Relaxed surfaces of SnB3O6 (Pa-3)

Miller indices refer to the conventional cell with roughly a = 10.6 Å. A slab's termination, or an adsorbate's site, needn't be the most stable one. Unless it was free, the lattice is the bulk crystal's, which may come from another functional.

A (111) slab (48 B, 96 O and 16 Sn atoms), relaxed in r2SCAN with the first 68 atoms held:
160
Lattice="14.8756 0 0 7.4378 12.8827 0 0 0 25.5014" pbc="T T F"
O 13.824 7.247 10.375
O 16.563 8.348 10.375
O 14.24 10.17 10.375
O 5.52 1.842 10.468
O 10.521 3.86 10.468
O 6.273 7.181 10.468
B 12.515 7.151 10.682
B 17.301 7.263 10.682
B 14.811 11.351 10.682
O 8.857 0.742 11.22
O 3.652 4.841 11.22
O 9.804 7.3 11.22
Sn 14.876 8.588 11.364
O 17.175 6.677 11.936
O 12.071 7.553 11.936
O 15.381 11.535 11.936
O 1.352 0.275 12.046
O 13.961 1.034 12.046
O 7 11.574 12.046
B 15.311 1.318 12.085
B 8.361 11.847 12.085
B 20.955 12.601 12.085
O 12.844 4.467 12.185
B 17.736 5.443 12.191
B 10.722 7.684 12.191
O 19.461 8.89 12.185
O 12.322 12.408 12.185
B 16.169 12.638 12.191
Sn 4.851 1.493 12.288
O 15.742 2.58 12.278
Sn 11.157 3.455 12.288
Sn 6.306 7.935 12.288
O 9.239 10.843 12.278
O 19.646 12.343 12.278
Sn 11.157 0.84 13.213
O 6.572 1.714 13.224
Sn 2.587 2.801 13.213
O 10.105 4.834 13.224
O 5.637 6.334 13.224
Sn 8.57 9.242 13.213
B 13.582 4.539 13.311
O 17.429 4.769 13.316
O 10.291 8.287 13.316
B 19.029 9.493 13.311
B 12.016 11.734 13.311
O 16.907 12.71 13.316
B 7.003 2.977 13.417
B 8.796 4.576 13.417
B 6.514 5.33 13.417
O 8.352 3.261 13.456
O 6.086 4.019 13.456
O 7.876 5.603 13.456
O 14.37 5.642 13.565
O 17.68 9.624 13.565
O 12.576 10.5 13.565
Sn 14.876 8.588 14.137
O 13.456 3.552 14.281
O 19.947 9.877 14.281
O 11.224 12.336 14.281
B 14.94 5.826 14.819
B 12.451 9.914 14.819
B 17.236 10.026 14.819
O 11.793 0.435 15.034
O 1.918 2.453 15.034
O 8.603 9.996 15.034
O 15.512 7.007 15.126
O 13.188 8.828 15.126
O 15.927 9.93 15.126
O 10.245 1.032 6.671
O 3.209 3.494 6.671
O 8.859 8.356 6.671
Sn 8.481 0.169 7.143
Sn 3.344 5.453 7.143
Sn 10.488 7.261 7.143
O 16.343 6.237 7.223
O 14.256 7.358 7.157
B 15.649 7.419 7.188
O 12.105 8.493 7.223
B 13.476 8.504 7.188
O 16.251 8.668 7.157
O 14.119 9.74 7.157
B 15.502 9.843 7.188
O 16.178 11.035 7.223
B 10.989 1.798 7.508
B 3.501 2.467 7.508
B 7.824 8.617 7.508
O 12.325 1.435 7.681
O 2.518 1.491 7.681
O 7.47 9.956 7.681
Sn 0 0 7.86
O 4.684 2.279 8.222
O 10.56 2.917 8.222
O 7.07 7.687 8.222
B 2.567 0.654 8.787
B 13.025 1.896 8.787
B 6.721 10.332 8.787
O 8.699 1.165 8.885
O 14.333 1.608 8.913
O 4.097 4.767 8.885
O 9.517 6.951 8.885
O 21.192 11.608 8.913
O 9.102 12.549 8.913
B 4.616 1.685 9.465
B 11.108 3.155 9.465
B 6.589 8.043 9.465
O 3.512 0.886 9.758
O 12.352 2.598 9.758
O 11.626 6.671 9.77
O 18.161 6.733 9.77
O 6.45 9.398 9.758
O 14.84 12.361 9.77
B 8.29 0.516 9.976
B 3.74 5.445 9.976
B 10.283 6.921 9.976
B 14.023 3.778 15.525
B 19.468 10.256 15.525
B 11.136 11.732 15.525
O 9.961 1.696 15.743
O 3.926 3.408 15.743
O 14.912 4.816 15.731
O 8.426 7.778 15.743
O 11.59 10.444 15.731
O 18.125 10.506 15.731
B 11.205 1.14 16.036
B 2.822 2.609 16.036
B 8.286 9.134 16.036
O 7.981 2.686 16.588
O 13.614 3.129 16.617
O 5.774 4.628 16.588
O 8.559 5.568 16.588
O 20.234 10.226 16.617
O 10.779 12.41 16.617
B 9.288 2.398 16.714
B 4.87 3.64 16.714
B 8.155 6.845 16.714
O 11.753 1.377 17.279
O 2.754 2.015 17.279
O 7.806 9.49 17.279
Sn 7.438 4.294 17.642
O 4.919 2.803 17.82
O 9.989 2.859 17.82
O 7.405 7.221 17.82
B 3.937 1.827 17.994
B 11.325 2.496 17.994
B 7.052 8.56 17.994
O 13.573 6.142 18.279
B 14.249 7.334 18.314
O 15.632 7.437 18.345
O 13.5 8.509 18.345
B 16.275 8.673 18.314
O 17.646 8.684 18.279
B 14.103 9.758 18.314
O 15.495 9.819 18.345
O 13.408 10.94 18.279
Sn 13.832 4.125 18.359
Sn 19.263 9.916 18.359
Sn 11.532 11.724 18.359
O 4.228 0.8 18.83
O 12.068 3.262 18.83
O 6.017 8.821 18.83
